Relaxed surfaces of SrPd5Sn3 (Cmcm)

Miller indices refer to the conventional cell with roughly a = 4.2 Å, b = 13.9 Å, c = 13.5 Å. A slab's termination, or an adsorbate's site, needn't be the most stable one. Unless it was free, the lattice is the bulk crystal's, which may come from another functional.

A (010) slab (20 Pd, 12 Sn and 4 Sr atoms), relaxed in r2SCAN:
36
Lattice="4.146 0 0 0 13.3786 0 0 0 27.5839" pbc="T T F"
Pd 0 7.61 7.818
Pd 0 12.458 7.818
Sn 2.073 0.589 8.501
Sn 2.073 6.101 8.501
Sr 0 3.345 8.726
Sn 0 10.034 8.854
Pd 2.073 8.592 9.711
Pd 2.073 11.476 9.711
Pd 0 0.094 10.328
Pd 0 6.595 10.328
Pd 2.073 1.949 10.973
Pd 2.073 4.74 10.973
Sn 0 3.345 12.039
Sn 2.073 7.226 11.985
Sn 2.073 12.842 11.985
Sr 0 10.034 12.53
Pd 0 0.886 13.039
Pd 0 5.803 13.039
Pd 2.073 7.575 14.545
Pd 2.073 12.493 14.545
Sr 2.073 3.345 15.054
Sn 2.073 10.034 15.544
Sn 0 0.536 15.599
Sn 0 6.153 15.599
Pd 0 8.639 16.611
Pd 0 11.429 16.611
Pd 2.073 6.784 17.256
Pd 2.073 13.284 17.256
Pd 0 1.903 17.873
Pd 0 4.787 17.873
Sn 2.073 3.345 18.73
Sr 2.073 10.034 18.858
Sn 0 7.278 19.083
Sn 0 12.79 19.083
Pd 2.073 0.92 19.766
Pd 2.073 5.769 19.766

A (010) slab with C added as an adsorbate (1 C, 40 Pd, 24 Sn and 8 Sr atoms), relaxed in r2SCAN with the first 36 atoms held:
73
Lattice="8.292 0 0 0 13.3786 0 0 0 27.5839" pbc="T T F"
Pd 0 7.61 6.568
Pd 4.146 7.61 6.568
Pd 0 12.458 6.568
Pd 4.146 12.458 6.568
Sn 2.073 0.589 7.251
Sn 6.219 0.589 7.251
Sn 2.073 6.101 7.251
Sn 6.219 6.101 7.251
Sr 0 3.345 7.476
Sr 4.146 3.345 7.476
Sn 0 10.034 7.604
Sn 4.146 10.034 7.604
Pd 2.073 8.592 8.461
Pd 6.219 8.592 8.461
Pd 2.073 11.476 8.461
Pd 6.219 11.476 8.461
Pd 0 0.094 9.078
Pd 4.146 0.094 9.078
Pd 0 6.595 9.078
Pd 4.146 6.595 9.078
Pd 2.073 1.949 9.723
Pd 6.219 1.949 9.723
Pd 2.073 4.74 9.723
Pd 6.219 4.74 9.723
Sn 2.073 7.226 10.735
Sn 6.219 7.226 10.735
Sn 2.073 12.842 10.735
Sn 6.219 12.842 10.735
Sn 0 3.345 10.789
Sn 4.146 3.345 10.789
Sr 0 10.034 11.28
Sr 4.146 10.034 11.28
Pd 0 0.886 11.789
Pd 4.146 0.886 11.789
Pd 0 5.803 11.789
Pd 4.146 5.803 11.789
Pd 2.065 7.411 13.331
Pd 6.227 7.411 13.331
Pd 2.059 12.451 13.274
Pd 6.233 12.451 13.274
Sr 2.101 3.235 13.748
Sr 6.191 3.235 13.748
Sn 2.136 9.966 14.185
Sn 6.156 9.966 14.185
Sn 4.146 0.434 14.336
Sn 0 0.485 14.353
Sn 0 5.918 14.363
Sn 4.146 6.053 14.414
Pd 0 8.585 15.017
Pd 0 11.334 15.247
Pd 4.146 11.327 15.339
Pd 4.146 8.525 15.359
Pd 2.069 13.156 15.996
Pd 6.223 13.156 15.996
Pd 1.876 6.793 16.155
Pd 6.416 6.793 16.155
Pd 4.146 1.711 16.649
Pd 4.146 4.619 16.573
Pd 0 1.772 16.666
C 0 7.61 16.746
Pd 0 4.706 16.804
Sn 2.091 3.177 17.458
Sn 6.201 3.177 17.458
Sr 1.971 9.748 17.524
Sr 6.321 9.748 17.524
Sn 4.146 7.089 17.763
Sn 0 12.624 17.787
Sn 4.146 12.562 17.825
Pd 2.091 0.738 18.509
Pd 6.201 0.738 18.509
Pd 2.183 5.549 18.573
Pd 6.109 5.549 18.573
Sn 0 6.952 18.85

A (010) slab with C added as an adsorbate (1 C, 40 Pd, 24 Sn and 8 Sr atoms), relaxed in r2SCAN with the first 36 atoms held:
73
Lattice="8.292 0 0 0 13.3786 0 0 0 27.5839" pbc="T T F"
Pd 0 7.61 6.568
Pd 4.146 7.61 6.568
Pd 0 12.458 6.568
Pd 4.146 12.458 6.568
Sn 2.073 0.589 7.251
Sn 6.219 0.589 7.251
Sn 2.073 6.101 7.251
Sn 6.219 6.101 7.251
Sr 0 3.345 7.476
Sr 4.146 3.345 7.476
Sn 0 10.034 7.604
Sn 4.146 10.034 7.604
Pd 2.073 8.592 8.461
Pd 6.219 8.592 8.461
Pd 2.073 11.476 8.461
Pd 6.219 11.476 8.461
Pd 0 0.094 9.078
Pd 4.146 0.094 9.078
Pd 0 6.595 9.078
Pd 4.146 6.595 9.078
Pd 2.073 1.949 9.723
Pd 6.219 1.949 9.723
Pd 2.073 4.74 9.723
Pd 6.219 4.74 9.723
Sn 2.073 7.226 10.735
Sn 6.219 7.226 10.735
Sn 2.073 12.842 10.735
Sn 6.219 12.842 10.735
Sn 0 3.345 10.789
Sn 4.146 3.345 10.789
Sr 0 10.034 11.28
Sr 4.146 10.034 11.28
Pd 0 0.886 11.789
Pd 4.146 0.886 11.789
Pd 0 5.803 11.789
Pd 4.146 5.803 11.789
Pd 2.073 7.518 13.309
Pd 6.219 7.528 13.287
Pd 6.219 12.438 13.292
Pd 2.073 12.456 13.292
Sr 6.219 3.333 13.677
Sr 2.073 3.333 13.763
Sn 4.154 0.512 14.333
Sn 8.284 0.512 14.333
Sn 2.073 9.998 14.284
Sn 6.219 9.967 14.319
Sn 4.166 6.135 14.373
Sn 8.272 6.135 14.373
Pd 0.047 8.616 15.401
Pd 4.099 8.616 15.401
Pd 4.164 11.415 15.355
Pd 8.274 11.415 15.355
Pd 2.073 6.721 16.021
Pd 6.219 6.875 16.037
Pd 2.073 13.283 15.988
Pd 6.219 13.322 15.993
Pd 0.053 1.956 16.557
Pd 4.093 1.956 16.557
Pd 4.175 4.898 16.725
Pd 8.263 4.898 16.725
Sn 6.219 3.294 17.299
Sn 2.073 3.444 17.441
Sr 2.073 10.148 17.598
Sr 6.219 10.064 17.654
Sn 4.153 12.857 17.804
Sn 8.285 12.857 17.804
Sn 0.099 7.415 18.019
Sn 4.047 7.415 18.019
C 6.219 7.391 18.033
Pd 2.073 1.004 18.462
Pd 6.219 0.971 18.503
Pd 2.073 5.768 18.61
Pd 6.219 5.521 18.686

A (010) slab (40 Pd, 24 Sn and 8 Sr atoms), relaxed in r2SCAN with the first 36 atoms held:
72
Lattice="8.292 0 0 0 13.3786 0 0 0 27.5839" pbc="T T F"
Pd 0 7.61 6.568
Pd 4.146 7.61 6.568
Pd 0 12.458 6.568
Pd 4.146 12.458 6.568
Sn 2.073 0.589 7.251
Sn 6.219 0.589 7.251
Sn 2.073 6.101 7.251
Sn 6.219 6.101 7.251
Sr 0 3.345 7.476
Sr 4.146 3.345 7.476
Sn 0 10.034 7.604
Sn 4.146 10.034 7.604
Pd 2.073 8.592 8.461
Pd 6.219 8.592 8.461
Pd 2.073 11.476 8.461
Pd 6.219 11.476 8.461
Pd 0 0.094 9.078
Pd 4.146 0.094 9.078
Pd 0 6.595 9.078
Pd 4.146 6.595 9.078
Pd 2.073 1.949 9.723
Pd 6.219 1.949 9.723
Pd 2.073 4.74 9.723
Pd 6.219 4.74 9.723
Sn 2.073 7.226 10.735
Sn 6.219 7.226 10.735
Sn 2.073 12.842 10.735
Sn 6.219 12.842 10.735
Sn 0 3.345 10.789
Sn 4.146 3.345 10.789
Sr 0 10.034 11.28
Sr 4.146 10.034 11.28
Pd 0 0.886 11.789
Pd 4.146 0.886 11.789
Pd 0 5.803 11.789
Pd 4.146 5.803 11.789
Pd 2.075 7.564 13.295
Pd 6.217 7.564 13.295
Pd 2.073 12.5 13.295
Pd 6.219 12.5 13.295
Sr 2.072 3.339 13.792
Sr 6.22 3.339 13.792
Sn 2.072 10.032 14.279
Sn 6.22 10.032 14.279
Sn 0 0.54 14.352
Sn 4.146 0.54 14.352
Sn 0 6.146 14.351
Sn 4.146 6.14 14.351
Pd 4.146 8.635 15.344
Pd 0 11.427 15.349
Pd 4.146 11.426 15.347
Pd 0 8.637 15.354
Pd 2.074 6.784 16.005
Pd 6.218 6.784 16.005
Pd 2.073 13.273 16.008
Pd 6.219 13.273 16.008
Pd 0 1.898 16.631
Pd 4.146 1.899 16.631
Pd 0 4.782 16.626
Pd 4.146 4.782 16.629
Sn 2.073 3.341 17.484
Sn 6.219 3.341 17.484
Sr 2.073 10.029 17.585
Sr 6.218 10.029 17.585
Sn 0 7.275 17.83
Sn 4.146 7.277 17.828
Sn 0 12.785 17.833
Sn 4.146 12.786 17.832
Pd 2.073 0.914 18.516
Pd 6.219 0.914 18.516
Pd 2.074 5.77 18.511
Pd 6.218 5.77 18.511

A (010) slab with O added as an adsorbate (1 O, 40 Pd, 24 Sn and 8 Sr atoms), relaxed in r2SCAN with the first 36 atoms held:
73
Lattice="8.292 0 0 0 13.3786 0 0 0 27.5839" pbc="T T F"
Pd 0 7.61 6.568
Pd 4.146 7.61 6.568
Pd 0 12.458 6.568
Pd 4.146 12.458 6.568
Sn 2.073 0.589 7.251
Sn 6.219 0.589 7.251
Sn 2.073 6.101 7.251
Sn 6.219 6.101 7.251
Sr 0 3.345 7.476
Sr 4.146 3.345 7.476
Sn 0 10.034 7.604
Sn 4.146 10.034 7.604
Pd 2.073 8.592 8.461
Pd 6.219 8.592 8.461
Pd 2.073 11.476 8.461
Pd 6.219 11.476 8.461
Pd 0 0.094 9.078
Pd 4.146 0.094 9.078
Pd 0 6.595 9.078
Pd 4.146 6.595 9.078
Pd 2.073 1.949 9.723
Pd 6.219 1.949 9.723
Pd 2.073 4.74 9.723
Pd 6.219 4.74 9.723
Sn 2.073 7.226 10.735
Sn 6.219 7.226 10.735
Sn 2.073 12.842 10.735
Sn 6.219 12.842 10.735
Sn 0 3.345 10.789
Sn 4.146 3.345 10.789
Sr 0 10.034 11.28
Sr 4.146 10.034 11.28
Pd 0 0.886 11.789
Pd 4.146 0.886 11.789
Pd 0 5.803 11.789
Pd 4.146 5.803 11.789
Pd 2.093 7.525 13.309
Pd 6.199 7.525 13.309
Pd 2.076 12.425 13.285
Pd 6.216 12.425 13.285
Sr 2.07 3.295 13.787
Sr 6.222 3.295 13.787
Sn 0 0.481 14.325
Sn 4.146 0.484 14.326
Sn 0 6.09 14.329
Sn 4.146 6.103 14.37
Sn 2.085 9.988 14.354
Sn 6.207 9.988 14.354
Pd 0 8.57 15.247
Pd 4.146 8.588 15.375
Pd 0 11.383 15.355
Pd 4.146 11.399 15.366
Pd 2.033 6.783 16.044
Pd 6.259 6.783 16.044
Pd 2.072 13.252 15.984
Pd 6.22 13.252 15.984
Pd 4.146 1.823 16.607
Pd 0 1.872 16.586
Pd 0 4.691 16.576
Pd 4.146 4.717 16.604
Sn 2.091 3.259 17.473
Sn 6.201 3.259 17.473
Sn 4.146 7.225 17.799
Sr 1.953 9.945 17.778
Sr 6.339 9.945 17.778
Sn 4.146 12.698 17.798
Sn 0 12.814 17.78
Sn 0 7.106 17.878
Pd 2.103 0.848 18.515
Pd 6.189 0.848 18.515
Pd 2.121 5.677 18.508
Pd 6.171 5.677 18.508
O 0 8.978 18.605

A (010) slab (20 Pd, 12 Sn and 4 Sr atoms), relaxed in RPBE:
36
Lattice="4.2146 0 0 0 13.669 0 0 0 27.8258" pbc="T T F"
Pd 0 7.766 7.816
Pd 0 12.737 7.816
Sn 2.107 0.602 8.527
Sn 2.107 6.232 8.527
Sr 0 3.417 8.827
Sn 0 10.252 8.844
Pd 2.107 8.788 9.754
Pd 2.107 11.716 9.754
Pd 0 0.109 10.377
Pd 0 6.725 10.377
Pd 2.107 2.003 11.063
Pd 2.107 4.831 11.063
Sn 2.107 7.373 12.061
Sn 2.107 13.13 12.061
Sn 0 3.417 12.176
Sr 0 10.252 12.565
Pd 0 0.899 13.157
Pd 0 5.935 13.157
Pd 2.107 7.734 14.669
Pd 2.107 12.77 14.669
Sr 2.107 3.417 15.261
Sn 2.107 10.252 15.65
Sn 0 0.539 15.765
Sn 0 6.296 15.765
Pd 0 8.838 16.763
Pd 0 11.666 16.763
Pd 2.107 6.944 17.449
Pd 2.107 13.56 17.449
Pd 0 1.953 18.072
Pd 0 4.881 18.072
Sn 2.107 3.417 18.982
Sr 2.107 10.252 18.999
Sn 0 7.437 19.299
Sn 0 13.067 19.299
Pd 2.107 0.932 20.01
Pd 2.107 5.903 20.01
